Relaxed structures: In0.4375Ga0.5625As/In0.5Al0.5P on In0.125Al0.875As(001)

Each layer is strained to the substrate's lattice, and an alloy is one quasirandom cell.

Bulk In0.5Al0.5P, strained in its (001) plane (In0.5Al0.5P), relaxed in r2SCAN+rVV10:
{"group": "C2", "cell": {"a": 11.436, "b": 11.436, "c": 11.219, "beta": 90.0}, "sites": [["Al", "4c", 0.121, 0.6249, 0.8703], ["Al", "4c", 0.1212, 0.625, 0.3798], ["Al", "4c", 0.125, 0.871, 0.621], ["Al", "4c", 0.125, 0.379, 0.6196], ["In", "4c", 0.1249, 0.3794, 0.1298], ["In", "4c", 0.1249, 0.8705, 0.13], ["In", "4c", 0.1296, 0.125, 0.3799], ["In", "4c", 0.1297, 0.125, 0.8701], ["P", "2a", 0, 0.2497, 0], ["P", "2a", 0, 0.7358, 0], ["P", "2b", 0, 0.2633, 0.5], ["P", "2b", 0, 0.7498, 0.5], ["P", "4c", 0.0067, 0.9935, 0.7394], ["P", "4c", 0.0069, 0.5072, 0.7395], ["P", "4c", 0.2363, 0.7505, 0.7497], ["P", "4c", 0.2429, 0.4929, 0.49], ["P", "4c", 0.2433, 0.5065, 0.9897], ["P", "4c", 0.25, 0.7501, 0.2707]]}

A superlattice of the two layers (12 Al, 24 As, 14 Ga, 22 In and 24 P atoms), relaxed in r2SCAN:
96
Lattice="8.0865 0 0 0 8.0865 0 0 0 34.7135" pbc="T T T"
Ga 4.082 4.072 0.787
In 8.049 4.077 0.778
In 8.052 8.048 0.773
Ga 4.085 8.052 0.807
As 2.123 4.144 2.22
As 2.11 7.985 2.245
As 5.962 4.041 2.336
As 5.983 0.001 2.361
In 2.066 2.035 3.738
Ga 2.075 6.048 3.723
Ga 6.02 6.049 3.74
Ga 6.011 2.037 3.753
As 0.005 5.985 5.069
As 7.981 2.114 5.182
As 4.047 6.063 5.199
As 4.143 2.016 5.31
Ga 4.069 4.075 6.643
Ga 8.045 4.087 6.625
Ga 4.082 8.049 6.651
In 8.054 8.057 6.652
As 2.024 4.048 7.98
As 2.134 0.003 8.078
As 6.046 4.149 8.097
As 5.958 7.987 8.193
In 6.01 2.049 9.66
In 2.098 2.052 9.656
In 2.082 6.042 9.654
Ga 6.007 6.046 9.654
As 7.983 6.06 11.05
As 0.012 2.024 11.17
As 4.151 6.048 11.265
As 4.054 2.032 11.386
Ga 4.084 4.076 12.736
In 8.051 4.081 12.721
Ga 4.086 8.049 12.733
In 8.054 8.046 12.713
As 2.124 4.149 14.167
As 2.116 7.982 14.178
As 5.979 -0.001 14.292
As 5.965 4.044 14.282
In 2.075 2.03 15.677
Ga 6.007 2.03 15.691
Ga 2.08 6.057 15.67
Ga 6.013 6.057 15.682
As 0.004 5.979 17
As 7.984 2.108 17.111
As 4.044 6.072 17.153
As 4.145 2.013 17.264
Al 8.053 4.079 18.544
Al 4.07 4.075 18.582
Al 4.073 8.053 18.612
In 8.049 8.051 18.583
P 2.011 4.046 19.797
P 2.124 0.001 19.932
P 6.068 4.161 19.91
P 5.953 7.978 20.045
In 2.056 2.064 21.393
In 6.031 2.063 21.39
In 2.054 6.026 21.395
Al 6.034 6.03 21.393
P 7.977 6.06 22.738
P -0.001 2.02 22.852
P 4.157 5.946 22.85
P 4.044 2.13 22.965
Al 4.074 4.073 24.312
In 8.046 4.076 24.313
In 4.077 8.048 24.311
In 8.046 8.047 24.311
P 2.125 4.157 25.662
P 5.949 4.044 25.778
P 2.016 7.979 25.781
P 6.063 0 25.896
In 2.052 2.06 27.121
Al 6.033 2.056 27.129
Al 2.048 6.029 27.11
Al 6.034 6.031 27.12
P 8.084 5.941 28.366
P 7.976 2.137 28.479
P 4.042 6.058 28.461
P 4.154 2.024 28.574
Al 4.069 4.074 29.817
Al 8.051 4.076 29.841
In 8.047 8.049 29.814
Al 4.071 8.052 29.809
P 2.132 0 31.139
P 2.036 4.045 31.066
P 6.038 4.156 31.179
P 5.941 7.976 31.253
In 2.089 2.04 32.63
In 6.008 2.038 32.627
In 2.085 6.048 32.631
Al 6.014 6.05 32.629
P 7.981 6.062 33.926
P 0.004 2.021 34.04
P 4.162 6.054 34.142
P 4.051 2.025 34.253
